Relaxed surfaces of Ti3N2 (R-3c)

Miller indices refer to the conventional cell with roughly a = 5.2 Å, c = 14.4 Å. A slab's termination, or an adsorbate's site, needn't be the most stable one. Unless it was free, the lattice is the bulk crystal's, which may come from another functional.

A (01-12) slab (12 N and 18 Ti atoms), relaxed in r2SCAN:
30
Lattice="5.1704 0 0 0 5.6563 0 0 0 24.7658" pbc="T T F"
Ti 1.637 1.001 7.509
Ti 0.949 3.829 7.509
N 5.12 1.953 7.77
N 2.636 4.781 7.77
Ti 4.273 0.222 8.506
Ti 3.483 3.051 8.506
N 2.602 1.319 9.254
N 5.153 4.148 9.254
Ti 0.849 2.301 9.84
Ti 1.736 5.129 9.84
Ti 3.412 1.458 11.145
Ti 4.344 4.286 11.145
N 5.159 2.417 11.696
N 2.597 5.245 11.696
Ti 0.908 0.697 12.383
Ti 1.677 3.526 12.383
N 2.597 1.806 13.07
N 5.159 4.634 13.07
Ti 4.344 2.765 13.621
Ti 3.412 5.593 13.621
Ti 1.736 1.922 14.925
Ti 0.849 4.75 14.925
N 2.602 0.075 15.512
N 5.153 2.904 15.512
Ti 4.273 1.172 16.26
Ti 3.483 4.001 16.26
N 2.636 2.27 16.996
N 5.12 5.098 16.996
Ti 1.637 0.394 17.257
Ti 0.949 3.222 17.257

A (11-23) slab (20 N and 30 Ti atoms), relaxed in r2SCAN:
50
Lattice="5.6563 0 0 2.3632 8.6381 0 0 0 25.9848" pbc="T T F"
N 6.904 5.95 7.678
N 2.423 2.468 8.225
N 4.158 8.185 8.326
Ti 3.412 0.716 8.352
Ti 4.263 3.394 8.435
Ti 5.204 6.396 8.367
Ti 2.413 7.147 8.602
Ti 0.751 1.358 8.661
Ti 1.479 4.246 8.653
N 5.248 4.746 9.52
N 4.616 1.846 9.609
Ti 2.714 2.337 10.529
Ti 3.511 5.267 10.534
N 2.415 7.075 10.622
Ti 4.294 8.067 10.556
N 1.787 4.172 10.755
Ti 4.738 0.242 10.915
Ti 5.587 3.17 10.906
Ti 6.342 5.958 10.918
N 2.876 0.753 11.805
N 4.619 6.47 11.912
Ti 2.755 6.979 12.741
Ti 1.162 1.277 12.831
Ti 1.919 4.063 12.826
N 5.102 0.156 13.017
N 5.708 3.077 12.968
Ti 3.991 1.956 13.153
Ti 4.761 4.892 13.244
Ti 5.597 7.808 13.158
N 2.897 5.401 14.072
N 2.277 2.479 14.18
Ti 5.222 0.063 15.078
Ti 6.071 2.99 15.07
Ti 6.831 5.913 15.067
N 5.729 7.698 15.229
Ti 3.222 3.803 15.429
N 5.101 4.796 15.363
Ti 2.439 0.895 15.456
Ti 4.005 6.604 15.451
N 0.537 1.387 16.375
N 2.268 7.125 16.465
Ti 4.402 1.875 17.324
Ti 6.037 7.625 17.332
Ti 5.103 4.724 17.383
Ti 3.253 8.476 17.55
Ti 1.741 2.517 17.633
Ti 2.312 5.474 17.618
N 3.358 3.685 17.658
N 2.73 0.765 17.76
N 6.269 5.921 18.306

A (10-14) slab (16 N and 24 Ti atoms), relaxed in r2SCAN with the first 16 atoms held:
40
Lattice="5.1704 0 0 0 7.6634 0 0 0 25.0215" pbc="T T F"
N 0 2.128 10.266
N 0 5.959 10.266
N 2.585 3.42 11.041
N 2.585 7.252 11.041
Ti 1.749 1.474 11.149
Ti 3.421 5.306 11.149
Ti 4.257 2.602 12.057
Ti 0.914 6.434 12.057
Ti 1.749 3.73 12.964
Ti 3.421 7.562 12.964
N 2.585 1.784 13.073
N 2.585 5.616 13.073
N 0 3.077 13.848
N 0 6.909 13.848
Ti 0.836 1.131 13.957
Ti 4.335 4.963 13.957
Ti 3.31 0.475 7.541
N 2.478 2.343 7.483
Ti 1.86 4.307 7.541
N 2.693 6.174 7.483
N 0.037 3.773 8.145
N 5.134 7.605 8.145
Ti 0.797 1.816 8.382
Ti 4.373 5.648 8.382
Ti 3.523 2.944 9.21
Ti 1.648 6.775 9.21
Ti 4.298 0.238 10.158
Ti 0.873 4.07 10.158
Ti 3.512 2.244 14.827
Ti 1.659 6.076 14.827
Ti 0.828 3.387 15.816
Ti 4.342 7.219 15.816
N 0.003 1.439 15.904
N 5.167 5.271 15.904
Ti 1.79 0.787 16.575
Ti 3.38 4.619 16.575
N 2.552 2.695 16.794
N 2.619 6.526 16.794
Ti 4.2 2.025 17.486
Ti 0.971 5.856 17.486

A (11-20) slab (16 N and 24 Ti atoms), relaxed in r2SCAN:
40
Lattice="5.6563 0 0 0.93 7.6067 0 0 0 24.2832" pbc="T T F"
Ti 0.889 0.703 7.638
Ti 5.232 3.1 7.638
Ti 3.526 5.705 7.626
N 4.74 1.195 8.176
N 1.381 2.609 8.176
N 5.25 4.979 8.198
N 1.801 6.431 8.198
Ti 1.489 4.508 9.048
Ti 5.563 6.902 9.048
Ti 3.061 1.902 9.188
Ti 0.232 1.902 10.011
Ti 4.26 4.474 10.01
Ti 2.791 6.936 10.01
N 1.967 1.214 10.851
N 4.155 2.589 10.851
N 2.405 5.022 10.854
N 4.646 6.388 10.854
Ti 3.841 0.668 11.687
Ti 2.28 3.135 11.687
Ti 0.697 5.705 11.744
Ti 3.526 5.705 12.539
Ti 1.013 0.668 12.596
Ti 5.108 3.135 12.596
N 4.795 1.214 13.432
N 1.326 2.589 13.432
N 5.233 5.022 13.429
N 1.818 6.388 13.429
Ti 3.061 1.902 14.272
Ti 1.432 4.474 14.273
Ti 5.619 6.936 14.273
Ti 0.232 1.902 15.095
Ti 4.317 4.508 15.235
Ti 2.734 6.902 15.235
N 1.912 1.195 16.107
N 4.209 2.609 16.107
N 2.422 4.979 16.086
N 4.629 6.431 16.086
Ti 3.717 0.703 16.645
Ti 2.404 3.1 16.645
Ti 0.697 5.705 16.657

A (11-26) slab (24 N and 36 Ti atoms), relaxed in r2SCAN:
60
Lattice="7.6634 0 0 -3.4885 8.2481 0 0 0 24.1208" pbc="T T F"
N 1.764 3.995 7.393
Ti 1.145 2.056 7.534
Ti -0.215 4.654 7.536
Ti -0.997 7.661 7.544
N 3.129 1.307 7.588
N 5.54 3.996 7.632
N 7.002 1.249 7.769
Ti 3.701 3.275 7.912
Ti 5.074 0.631 8.043
Ti 2.467 5.831 8.065
Ti 6.421 2.726 9.121
Ti 5.262 5.439 9.055
Ti 4.077 8.178 9.153
N -1.706 7.399 9.339
N 2.143 7.387 9.291
N 3.374 4.668 9.439
N -0.442 4.671 9.516
Ti 1.457 3.813 9.696
Ti 0.256 6.651 9.695
Ti 2.622 1.076 9.75
Ti 5.313 0.58 10.859
Ti 4.061 3.342 10.909
Ti 2.935 6.148 10.863
N 2.13 2.517 11.117
N 5.946 2.515 11.124
N -0.067 8.069 11.256
N 3.757 8.065 11.261
Ti -2.013 7.244 11.418
Ti 0.235 1.762 11.49
Ti -0.887 4.435 11.483
Ti 2.946 1.298 12.638
Ti 1.824 3.971 12.631
Ti 0.584 6.737 12.703
N -1.362 5.912 12.865
N 2.477 5.916 12.86
N -0.071 3.216 13.003
N 3.777 3.217 12.997
Ti 5.662 2.391 13.212
Ti 4.409 5.153 13.262
Ti 3.3 7.832 13.258
Ti 0.602 1.92 14.425
Ti -0.563 4.657 14.37
Ti -1.686 7.329 14.426
N 2.502 1.062 14.605
N 6.348 1.064 14.682
N 0.277 6.582 14.782
N 4.091 6.594 14.83
Ti 3.301 3.007 15
Ti 2.157 5.803 14.968
Ti 4.46 0.294 15.066
Ti 4.648 5.102 16.078
Ti 3.767 8.15 16.056
Ti 6.022 2.458 16.209
N 2.72 4.484 16.352
N 4.182 1.737 16.489
N -1.069 4.426 16.533
Ti 2.274 1.078 16.585
Ti 0.915 3.676 16.587
Ti -0.433 6.319 16.576
N 0.295 1.738 16.728

A (01-15) slab (20 N and 30 Ti atoms), relaxed in r2SCAN:
50
Lattice="5.1704 0 0 2.5852 8.8757 0 0 0 26.4639" pbc="T T F"
Ti 6.843 8.693 7.56
N 5.05 1.578 7.695
Ti 6.007 3.358 7.906
N 5.322 5.176 7.872
Ti 4.448 6.881 8.26
Ti 3.469 2.168 8.768
N 2.552 3.969 8.779
N 2.667 7.711 8.9
Ti 1.716 5.805 9.013
Ti 0.861 0.762 9.407
Ti 4.315 4.596 9.761
N 5.179 6.547 10.073
Ti 6.107 8.429 10.144
N 2.56 1.366 10.357
Ti 1.713 3.302 10.663
Ti 3.41 7.177 10.964
N 5.167 0.213 11.251
Ti 4.245 2.102 11.42
N 5.148 3.948 11.551
Ti 5.992 5.866 11.827
Ti 1.733 0.865 12.2
N 2.57 2.795 12.522
Ti 3.482 4.644 12.646
N 2.586 6.493 12.719
Ti 6.936 8.408 13.035
Ti 5.99 3.431 13.429
N 5.17 5.346 13.745
Ti 4.274 7.195 13.818
N 2.601 0.168 13.941
Ti 3.438 2.098 14.264
Ti 1.764 5.972 14.637
N 2.608 7.891 14.913
Ti 0.926 0.861 15.044
N 5.174 2.75 15.213
Ti 4.346 4.662 15.5
Ti 6.043 8.537 15.801
N 2.61 1.598 16.107
Ti 1.648 3.41 16.32
N 2.577 5.292 16.391
Ti 3.441 7.243 16.703
Ti 4.309 2.201 17.057
Ti 6.039 6.034 17.451
N 5.088 4.128 17.563
Ti 1.701 0.795 17.696
N 5.204 7.869 17.685
Ti 3.307 4.958 18.204
N 2.434 6.663 18.592
Ti 6.919 8.481 18.558
N 5.291 1.385 18.769
Ti 6.083 3.146 18.904
